Relaxed structures: P63/mmc Ti2AlN(0001) on P63/mcm Mn5Ge3(11-20)

8 cells of Ti2AlN(0001) on 1 of Mn5Ge3(11-20), with [1-100] along [0001]; the film is strained by +4.3% and −3.3% in the plane and −0.1% along its normal. The learned potential PET-MAD placed the film on the substrate, for up to three pairs of terminations. DFT then relaxed up to 6 Å on each side of the interface, with the rest of the substrate held and the rest of the film rigid, and the same atoms of each slab alone.

The interface (16 Al, 24 Ge, 40 Mn, 16 N and 32 Ti atoms), relaxed in r2SCAN+rVV10:
128
Lattice="4.9807 0 0 0 12.4114 0 0 0 40.32" pbc="T T F"
Mn 3.736 6.206 6.668
Ge 3.736 3.755 6.982
Ge 3.736 8.656 6.982
Mn 1.245 4.708 7.532
Mn 1.245 7.703 7.532
Ge 3.736 0 7.643
Mn 0 2.069 8.397
Mn 2.49 2.069 8.397
Mn 0 10.343 8.397
Mn 2.49 10.343 8.397
Ge 1.245 0 9.15
Mn 3.736 4.708 9.262
Mn 3.736 7.703 9.262
Ge 1.245 3.755 9.812
Ge 1.245 8.656 9.812
Mn 1.245 6.206 10.126
Mn 3.736 0 10.251
Ge 3.736 2.45 10.565
Ge 3.736 9.961 10.565
Mn 1.245 1.498 11.115
Mn 1.245 10.914 11.115
Ge 3.736 6.206 11.226
Mn 0 4.137 11.98
Mn 2.49 4.137 11.98
Mn 0 8.274 11.98
Mn 2.49 8.274 11.98
Ge 1.245 6.206 12.733
Mn 3.736 1.498 12.844
Mn 3.736 10.914 12.844
Ge 1.245 2.45 13.394
Ge 1.245 9.961 13.394
Mn 1.245 0 13.709
Mn 3.736 6.206 13.833
Ge 3.736 3.755 14.148
Ge 3.736 8.656 14.148
Mn 1.245 4.708 14.698
Mn 1.245 7.703 14.698
Ge 3.736 0 14.809
Mn 0 2.097 15.568
Mn 2.489 2.091 15.569
Mn 0 10.314 15.568
Mn 2.489 10.32 15.569
Ge 1.229 0 16.244
Mn 3.751 4.751 16.435
Mn 3.751 7.66 16.435
Ge 1.25 3.813 16.995
Ge 1.25 8.598 16.995
Mn 3.694 0 17.427
Mn 1.284 6.206 17.403
Ge 3.72 2.495 17.75
Ge 3.72 9.916 17.75
Mn 1.237 1.549 18.082
Mn 1.237 10.863 18.081
Ge 3.827 6.206 18.472
Mn 2.492 4.29 19.224
Mn 2.492 8.121 19.224
Mn 4.942 4.134 19.273
Mn 4.942 8.277 19.273
Mn 3.979 1.419 20.003
Mn 3.979 10.993 20.003
Ge 1.162 6.206 20.109
Mn 1.516 0 20.229
Ge 1.478 2.474 20.336
Ge 1.477 9.938 20.336
Ti 3.333 6.206 21.984
Ti 0.832 4.58 22.112
Ti 0.832 7.831 22.112
Ti 3.296 3.067 22.191
Ti 3.296 9.345 22.191
Ti 3.269 0 22.297
Ti 0.745 1.475 22.436
Ti 0.745 10.937 22.436
N 2.484 4.668 23.27
N 4.975 6.206 23.253
N 2.484 7.744 23.27
N 4.952 3.122 23.392
N 4.952 9.29 23.391
N 2.46 1.568 23.465
N 2.46 10.843 23.466
N 4.907 0 23.551
Ti 1.652 6.206 24.421
Ti 4.135 4.687 24.459
Ti 4.135 7.724 24.459
Ti 1.651 0 24.646
Ti 4.112 1.582 24.619
Ti 1.645 3.146 24.551
Ti 1.645 9.265 24.551
Ti 4.112 10.83 24.619
Al 3.366 0.001 26.777
Al 0.876 1.552 26.777
Al 3.366 3.103 26.777
Al 0.876 4.655 26.777
Al 3.366 6.206 26.777
Al 0.876 7.758 26.777
Al 3.366 9.309 26.777
Al 0.876 10.86 26.777
Ti 4.169 1.55 28.981
Ti 1.678 3.101 28.981
Ti 4.169 4.652 28.981
Ti 1.678 6.204 28.981
Ti 4.169 7.755 28.981
Ti 1.678 9.307 28.981
Ti 4.169 10.858 28.981
Ti 1.678 12.409 28.981
N 2.499 1.55 30.14
N 0.009 3.101 30.14
N 2.499 4.653 30.14
N 0.009 6.204 30.14
N 2.499 7.756 30.14
N 0.009 9.307 30.14
N 2.499 10.858 30.14
N 0.009 12.41 30.14
Ti 0.832 1.547 31.302
Ti 3.323 3.099 31.302
Ti 0.832 4.65 31.302
Ti 3.323 6.202 31.302
Ti 0.832 7.753 31.302
Ti 3.323 9.304 31.302
Ti 0.832 10.856 31.302
Ti 3.323 12.407 31.302
Al 4.12 1.547 33.531
Al 1.629 3.099 33.531
Al 4.12 4.65 33.531
Al 1.629 6.202 33.531
Al 4.12 7.753 33.531
Al 1.629 9.304 33.531
Al 4.12 10.856 33.531
Al 1.629 12.407 33.531

The slab of P63/mcm Mn5Ge3(11-20) alone (24 Ge and 40 Mn atoms), relaxed in r2SCAN+rVV10:
64
Lattice="4.9807 0 0 0 12.4114 0 0 0 28" pbc="T T F"
Mn 3.736 6.206 6.896
Ge 3.736 3.755 7.211
Ge 3.736 8.656 7.211
Mn 1.245 4.708 7.761
Mn 1.245 7.703 7.761
Ge 3.736 0 7.872
Mn 0 2.069 8.626
Mn 2.49 2.069 8.626
Mn 0 10.343 8.626
Mn 2.49 10.343 8.626
Ge 1.245 0 9.379
Mn 3.736 4.708 9.49
Mn 3.736 7.703 9.49
Ge 1.245 3.755 10.04
Ge 1.245 8.656 10.04
Mn 1.245 6.206 10.355
Mn 3.736 0 10.479
Ge 3.736 2.45 10.794
Ge 3.736 9.961 10.794
Mn 1.245 1.498 11.344
Mn 1.245 10.914 11.344
Ge 3.736 6.206 11.455
Mn 0 4.137 12.209
Mn 2.49 4.137 12.209
Mn 0 8.274 12.209
Mn 2.49 8.274 12.209
Ge 1.245 6.206 12.962
Mn 3.736 1.498 13.073
Mn 3.736 10.914 13.073
Ge 1.245 2.45 13.623
Ge 1.245 9.961 13.623
Mn 1.245 0 13.938
Mn 3.736 6.206 14.062
Ge 3.736 3.755 14.377
Ge 3.736 8.656 14.377
Mn 1.245 4.708 14.927
Mn 1.245 7.703 14.927
Ge 3.736 0 15.038
Mn 2.493 2.071 15.788
Mn 4.978 2.071 15.788
Mn 2.493 10.34 15.789
Mn 4.978 10.34 15.789
Ge 1.245 -0.001 16.511
Mn 3.736 4.75 16.681
Mn 3.736 7.659 16.681
Ge 1.245 3.764 17.197
Ge 1.245 8.645 17.196
Mn 1.245 6.205 17.446
Mn 3.736 12.408 17.609
Ge 3.735 2.44 17.974
Ge 3.735 9.965 17.975
Mn 1.245 1.488 18.467
Mn 1.245 10.913 18.462
Ge 3.736 6.202 18.804
Mn 0.025 4.096 19.401
Mn 2.465 4.096 19.401
Mn 0.025 8.307 19.398
Mn 2.466 8.306 19.398
Ge 1.245 6.202 20.119
Mn 3.736 1.395 20.288
Mn 3.736 10.989 20.299
Ge 1.245 2.473 20.882
Ge 1.246 9.924 20.883
Mn 1.244 12.405 20.874

The strained slab of P63/mmc Ti2AlN(0001) alone (16 Al, 16 N and 32 Ti atoms), relaxed in r2SCAN+rVV10:
64
Lattice="4.9807 0 0 0 12.4114 0 0 0 25.6" pbc="T T F"
Ti 3.243 -0.001 7.162
Ti 0.752 1.55 7.162
Ti 3.243 3.102 7.162
Ti 0.752 4.654 7.162
Ti 3.243 6.205 7.162
Ti 0.752 7.756 7.162
Ti 3.243 9.307 7.162
Ti 0.752 10.859 7.162
N 4.912 0 8.286
N 2.422 1.552 8.286
N 4.912 3.103 8.286
N 2.422 4.655 8.286
N 4.912 6.206 8.286
N 2.422 7.757 8.286
N 4.912 9.309 8.286
N 2.422 10.86 8.286
Ti 1.595 0.001 9.442
Ti 4.085 1.552 9.443
Ti 1.595 3.104 9.443
Ti 4.085 4.655 9.443
Ti 1.595 6.207 9.443
Ti 4.085 7.758 9.443
Ti 1.595 9.309 9.443
Ti 4.085 10.861 9.443
Al 3.309 0.003 11.679
Al 0.819 1.554 11.679
Al 3.309 3.106 11.679
Al 0.819 4.657 11.679
Al 3.309 6.208 11.679
Al 0.819 7.76 11.679
Al 3.309 9.311 11.679
Al 0.819 10.863 11.679
Ti 1.622 0 13.883
Ti 4.112 1.552 13.883
Ti 1.622 3.103 13.883
Ti 4.112 4.655 13.883
Ti 1.622 6.206 13.883
Ti 4.112 7.758 13.883
Ti 1.622 9.309 13.883
Ti 4.112 10.86 13.883
N 4.933 0.001 15.042
N 2.443 1.552 15.042
N 4.933 3.104 15.042
N 2.443 4.655 15.042
N 4.933 6.206 15.042
N 2.443 7.758 15.042
N 4.933 9.309 15.042
N 2.443 10.861 15.042
Ti 0.776 1.55 16.204
Ti 3.266 3.101 16.204
Ti 0.776 4.652 16.204
Ti 3.266 6.204 16.204
Ti 0.776 7.755 16.204
Ti 3.266 9.307 16.204
Ti 0.776 10.858 16.204
Ti 3.266 12.409 16.204
Al 4.063 1.55 18.433
Al 1.573 3.101 18.433
Al 4.063 4.652 18.433
Al 1.573 6.204 18.433
Al 4.063 7.755 18.433
Al 1.573 9.307 18.433
Al 4.063 10.858 18.433
Al 1.573 12.409 18.433

The interface (16 Al, 24 Ge, 40 Mn, 16 N and 32 Ti atoms), relaxed in r2SCAN+rVV10:
128
Lattice="4.9807 0 0 0 12.4114 0 0 0 40.32" pbc="T T F"
Ge 3.736 2.45 6.711
Ge 3.736 9.961 6.711
Mn 1.245 1.498 7.261
Mn 1.245 10.914 7.261
Ge 3.736 6.206 7.372
Mn 0 4.137 8.126
Mn 2.49 4.137 8.126
Mn 0 8.274 8.126
Mn 2.49 8.274 8.126
Ge 1.245 6.206 8.879
Mn 3.736 1.498 8.991
Mn 3.736 10.914 8.991
Ge 1.245 2.45 9.54
Ge 1.245 9.961 9.54
Mn 1.245 0 9.855
Mn 3.736 6.206 9.979
Ge 3.736 3.755 10.294
Ge 3.736 8.656 10.294
Mn 1.245 4.708 10.844
Mn 1.245 7.703 10.844
Ge 3.736 0 10.955
Mn 0 2.069 11.709
Mn 2.49 2.069 11.709
Mn 0 10.343 11.709
Mn 2.49 10.343 11.709
Ge 1.245 0 12.462
Mn 3.736 4.708 12.573
Mn 3.736 7.703 12.573
Ge 1.245 3.755 13.123
Ge 1.245 8.656 13.123
Mn 1.245 6.206 13.438
Mn 3.736 0 13.562
Ge 3.736 2.45 13.877
Ge 3.736 9.961 13.877
Mn 1.245 1.498 14.427
Mn 1.245 10.914 14.427
Ge 3.736 6.206 14.538
Mn 2.489 4.129 15.316
Mn 4.978 4.122 15.328
Mn 2.489 8.283 15.316
Mn 4.978 8.29 15.328
Ge 1.243 6.206 16.044
Mn 3.761 1.518 16.112
Mn 3.761 10.893 16.112
Ge 1.278 2.416 16.721
Ge 1.278 9.995 16.721
Mn 1.21 0 17.017
Mn 3.732 6.206 17.207
Ge 3.716 3.732 17.537
Ge 3.716 8.679 17.537
Mn 1.224 4.641 17.928
Mn 1.224 7.771 17.928
Ge 3.649 0 17.974
Mn 0.004 1.916 18.839
Mn 0.004 10.496 18.839
Mn 2.5 2.023 19.076
Mn 2.5 10.388 19.075
Mn 3.539 4.769 19.898
Mn 3.539 7.643 19.898
Ge 1.273 0 20.071
Mn 1.056 6.206 20.132
Ge 1.063 3.672 20.24
Ge 1.064 8.739 20.24
Mn 3.825 0 20.333
Ti 0.19 1.554 22.106
Ti 0.19 10.858 22.106
Ti 2.702 3.136 22.234
Ti 2.708 6.206 22.241
Ti 2.702 9.276 22.234
Ti 2.648 0 22.368
Ti 0.183 4.712 22.354
Ti 0.183 7.7 22.354
N 4.362 0 23.431
N 1.851 1.591 23.371
N 4.365 3.097 23.381
N 1.879 4.646 23.437
N 1.879 7.766 23.437
N 4.365 9.314 23.381
N 1.851 10.82 23.371
N 4.347 6.206 23.487
Ti 1.037 0 24.54
Ti 3.54 1.566 24.544
Ti 3.54 10.846 24.544
Ti 1.036 3.082 24.561
Ti 3.531 4.645 24.598
Ti 1.069 6.206 24.612
Ti 3.531 7.767 24.598
Ti 1.036 9.33 24.561
Al 2.776 0.001 26.802
Al 0.285 1.552 26.802
Al 2.776 3.104 26.802
Al 0.285 4.655 26.802
Al 2.776 6.206 26.802
Al 0.285 7.758 26.802
Al 2.776 9.309 26.802
Al 0.285 10.861 26.802
Ti 3.579 1.55 29.005
Ti 1.088 3.101 29.005
Ti 3.579 4.653 29.005
Ti 1.088 6.204 29.005
Ti 3.579 7.756 29.005
Ti 1.088 9.307 29.005
Ti 3.579 10.858 29.005
Ti 1.088 12.41 29.005
N 4.4 -0.001 30.164
N 1.909 1.55 30.164
N 4.4 3.102 30.164
N 1.909 4.653 30.164
N 4.4 6.204 30.164
N 1.909 7.756 30.164
N 4.4 9.307 30.164
N 1.909 10.859 30.164
Ti 0.242 1.548 31.327
Ti 2.733 3.099 31.327
Ti 0.242 4.65 31.327
Ti 2.733 6.202 31.327
Ti 0.242 7.753 31.327
Ti 2.733 9.305 31.327
Ti 0.242 10.856 31.327
Ti 2.733 12.408 31.327
Al 3.529 1.548 33.555
Al 1.039 3.099 33.555
Al 3.529 4.65 33.555
Al 1.039 6.202 33.555
Al 3.529 7.753 33.555
Al 1.039 9.305 33.555
Al 3.529 10.856 33.555
Al 1.039 12.407 33.555

The slab of P63/mcm Mn5Ge3(11-20) alone (24 Ge and 40 Mn atoms), relaxed in r2SCAN+rVV10:
64
Lattice="4.9807 0 0 0 12.4114 0 0 0 28" pbc="T T F"
Ge 3.736 2.45 6.992
Ge 3.736 9.961 6.992
Mn 1.245 1.498 7.542
Mn 1.245 10.914 7.542
Ge 3.736 6.206 7.653
Mn 0 4.137 8.406
Mn 2.49 4.137 8.406
Mn 0 8.274 8.406
Mn 2.49 8.274 8.406
Ge 1.245 6.206 9.16
Mn 3.736 1.498 9.271
Mn 3.736 10.914 9.271
Ge 1.245 2.45 9.821
Ge 1.245 9.961 9.821
Mn 1.245 0 10.136
Mn 3.736 6.206 10.26
Ge 3.736 3.755 10.575
Ge 3.736 8.656 10.575
Mn 1.245 4.708 11.124
Mn 1.245 7.703 11.124
Ge 3.736 0 11.236
Mn 0 2.069 11.989
Mn 2.49 2.069 11.989
Mn 0 10.343 11.989
Mn 2.49 10.343 11.989
Ge 1.245 0 12.743
Mn 3.736 4.708 12.854
Mn 3.736 7.703 12.854
Ge 1.245 3.755 13.404
Ge 1.245 8.656 13.404
Mn 1.245 6.206 13.718
Mn 3.736 0 13.843
Ge 3.736 2.45 14.157
Ge 3.736 9.961 14.157
Mn 1.245 1.498 14.707
Mn 1.245 10.914 14.707
Ge 3.736 6.206 14.818
Mn 2.494 4.131 15.581
Mn 4.978 4.131 15.581
Mn 2.494 8.282 15.583
Mn 4.977 8.282 15.582
Ge 1.245 6.206 16.299
Mn 3.736 1.498 16.42
Mn 3.736 10.905 16.423
Ge 1.245 2.432 16.995
Ge 1.245 9.976 16.999
Mn 1.245 -0.001 17.371
Mn 3.736 6.204 17.408
Ge 3.736 3.754 17.776
Ge 3.736 8.653 17.782
Mn 1.245 4.699 18.251
Mn 1.245 7.705 18.257
Ge 3.736 12.409 18.348
Mn 0.008 2.045 19.214
Mn 2.483 2.045 19.213
Mn 0.009 10.364 19.227
Mn 2.482 10.365 19.227
Mn 3.736 4.748 20.103
Mn 3.736 7.613 20.091
Ge 1.245 0.004 20.25
Ge 1.246 3.7 20.645
Mn 1.245 6.195 20.626
Ge 1.246 8.693 20.652
Mn 3.736 0.022 20.848

The interface (16 Al, 24 Ge, 40 Mn, 16 N and 32 Ti atoms), relaxed in r2SCAN+rVV10:
128
Lattice="4.9807 0 0 0 12.4114 0 0 0 40.32" pbc="T T F"
Mn 1.245 0 6.664
Mn 3.736 6.206 6.788
Ge 3.736 3.755 7.103
Ge 3.736 8.656 7.103
Mn 1.245 4.708 7.652
Mn 1.245 7.703 7.652
Ge 3.736 0 7.764
Mn 0 2.069 8.517
Mn 2.49 2.069 8.517
Mn 0 10.343 8.517
Mn 2.49 10.343 8.517
Ge 1.245 0 9.271
Mn 3.736 4.708 9.382
Mn 3.736 7.703 9.382
Ge 1.245 3.755 9.932
Ge 1.245 8.656 9.932
Mn 1.245 6.206 10.246
Mn 3.736 0 10.371
Ge 3.736 2.45 10.685
Ge 3.736 9.961 10.685
Mn 1.245 1.498 11.235
Mn 1.245 10.914 11.235
Ge 3.736 6.206 11.346
Mn 0 4.137 12.1
Mn 2.49 4.137 12.1
Mn 0 8.274 12.1
Mn 2.49 8.274 12.1
Ge 1.245 6.206 12.854
Mn 3.736 1.498 12.965
Mn 3.736 10.914 12.965
Ge 1.245 2.45 13.515
Ge 1.245 9.961 13.515
Mn 1.245 0 13.829
Mn 3.736 6.206 13.954
Ge 3.736 3.755 14.268
Ge 3.736 8.656 14.268
Mn 1.245 4.708 14.818
Mn 1.245 7.703 14.818
Ge 3.736 0 14.929
Mn 2.486 2.099 15.678
Mn 4.98 2.095 15.682
Mn 2.486 10.313 15.678
Mn 4.98 10.317 15.682
Ge 1.257 0 16.328
Mn 3.738 4.759 16.567
Mn 3.739 7.653 16.567
Ge 1.248 3.787 17.137
Ge 1.248 8.624 17.137
Mn 3.721 0 17.484
Mn 1.276 6.206 17.523
Ge 3.7 2.473 17.857
Ge 3.7 9.939 17.857
Mn 1.193 1.469 18.212
Mn 1.193 10.941 18.211
Ge 3.797 6.206 18.628
Mn 4.956 4.058 19.405
Mn 2.491 4.243 19.445
Mn 2.491 8.169 19.446
Mn 4.957 8.355 19.406
Mn 4.006 1.404 20.081
Mn 4.008 11.008 20.081
Ge 1.104 6.206 20.204
Ge 1.525 2.234 20.441
Ge 1.527 10.181 20.44
Ti 3.147 6.206 22.099
Ti 0.656 4.593 22.197
Ti 0.656 7.818 22.197
Ti 3.036 0 22.319
Ti 3.106 3.06 22.294
Ti 3.106 9.351 22.294
Ti 0.517 1.505 22.521
Ti 0.517 10.905 22.521
N 4.796 6.206 23.343
N 2.299 4.668 23.372
N 2.299 7.743 23.372
N 2.247 1.566 23.542
N 4.764 3.121 23.475
N 4.764 9.29 23.475
N 2.247 10.845 23.542
N 4.671 0 23.597
Ti 1.465 6.205 24.516
Ti 1.45 3.143 24.639
Ti 3.951 4.685 24.55
Ti 3.95 7.726 24.55
Ti 1.45 9.268 24.639
Ti 1.437 0 24.702
Ti 3.9 1.567 24.692
Ti 3.9 10.844 24.692
Al 3.168 0 26.859
Al 0.678 1.552 26.859
Al 3.168 3.103 26.859
Al 0.678 4.655 26.859
Al 3.168 6.206 26.859
Al 0.678 7.757 26.859
Al 3.168 9.309 26.859
Al 0.678 10.86 26.859
Ti 3.971 1.549 29.063
Ti 1.481 3.101 29.063
Ti 3.971 4.652 29.063
Ti 1.481 6.204 29.063
Ti 3.971 7.755 29.063
Ti 1.481 9.306 29.063
Ti 3.971 10.858 29.063
Ti 1.481 12.409 29.063
N 2.302 1.55 30.222
N 4.792 3.101 30.222
N 2.302 4.653 30.222
N 4.792 6.204 30.222
N 2.302 7.755 30.222
N 4.792 9.307 30.222
N 2.302 10.858 30.222
N 4.792 12.41 30.222
Ti 0.635 1.547 31.384
Ti 3.125 3.099 31.384
Ti 0.635 4.65 31.384
Ti 3.125 6.201 31.384
Ti 0.635 7.753 31.384
Ti 3.125 9.304 31.384
Ti 0.635 10.856 31.384
Ti 3.125 12.407 31.384
Al 3.922 1.547 33.612
Al 1.432 3.099 33.612
Al 3.922 4.65 33.612
Al 1.432 6.201 33.612
Al 3.922 7.753 33.612
Al 1.432 9.304 33.612
Al 3.922 10.856 33.612
Al 1.432 12.407 33.612

The slab of P63/mcm Mn5Ge3(11-20) alone (24 Ge and 40 Mn atoms), relaxed in r2SCAN+rVV10:
64
Lattice="4.9807 0 0 0 12.4114 0 0 0 28" pbc="T T F"
Mn 1.245 0 6.992
Mn 3.736 6.206 7.116
Ge 3.736 3.755 7.43
Ge 3.736 8.656 7.43
Mn 1.245 4.708 7.981
Mn 1.245 7.703 7.981
Ge 3.736 0 8.092
Mn 0 2.069 8.845
Mn 2.49 2.069 8.845
Mn 0 10.343 8.845
Mn 2.49 10.343 8.845
Ge 1.245 0 9.599
Mn 3.736 4.708 9.71
Mn 3.736 7.703 9.71
Ge 1.245 3.755 10.26
Ge 1.245 8.656 10.26
Mn 1.245 6.206 10.575
Mn 3.736 0 10.699
Ge 3.736 2.45 11.013
Ge 3.736 9.961 11.013
Mn 1.245 1.498 11.563
Mn 1.245 10.914 11.563
Ge 3.736 6.206 11.675
Mn 0 4.137 12.428
Mn 2.49 4.137 12.428
Mn 0 8.274 12.428
Mn 2.49 8.274 12.428
Ge 1.245 6.206 13.182
Mn 3.736 1.498 13.293
Mn 3.736 10.914 13.293
Ge 1.245 2.45 13.843
Ge 1.245 9.961 13.843
Mn 1.245 0 14.157
Mn 3.736 6.206 14.281
Ge 3.736 3.755 14.596
Ge 3.736 8.656 14.596
Mn 1.245 4.708 15.146
Mn 1.245 7.703 15.146
Ge 3.736 0 15.257
Mn 2.494 2.069 16.004
Mn 4.977 2.069 16.004
Mn 2.494 10.342 16.004
Mn 4.978 10.342 16.004
Ge 1.245 0 16.735
Mn 3.735 4.751 16.898
Mn 3.736 7.66 16.898
Ge 1.245 3.756 17.428
Ge 1.245 8.655 17.428
Mn 1.245 6.206 17.666
Mn 3.736 0 17.846
Ge 3.736 2.452 18.17
Ge 3.736 9.959 18.17
Mn 1.245 1.443 18.733
Mn 1.245 10.968 18.732
Ge 3.736 6.206 18.995
Mn 0.017 4.084 19.665
Mn 2.474 4.084 19.665
Mn 0.017 8.327 19.665
Mn 2.473 8.327 19.665
Ge 1.245 6.205 20.349
Mn 3.736 1.482 20.472
Mn 3.736 10.938 20.47
Ge 1.246 2.336 21.057
Ge 1.245 10.077 21.056
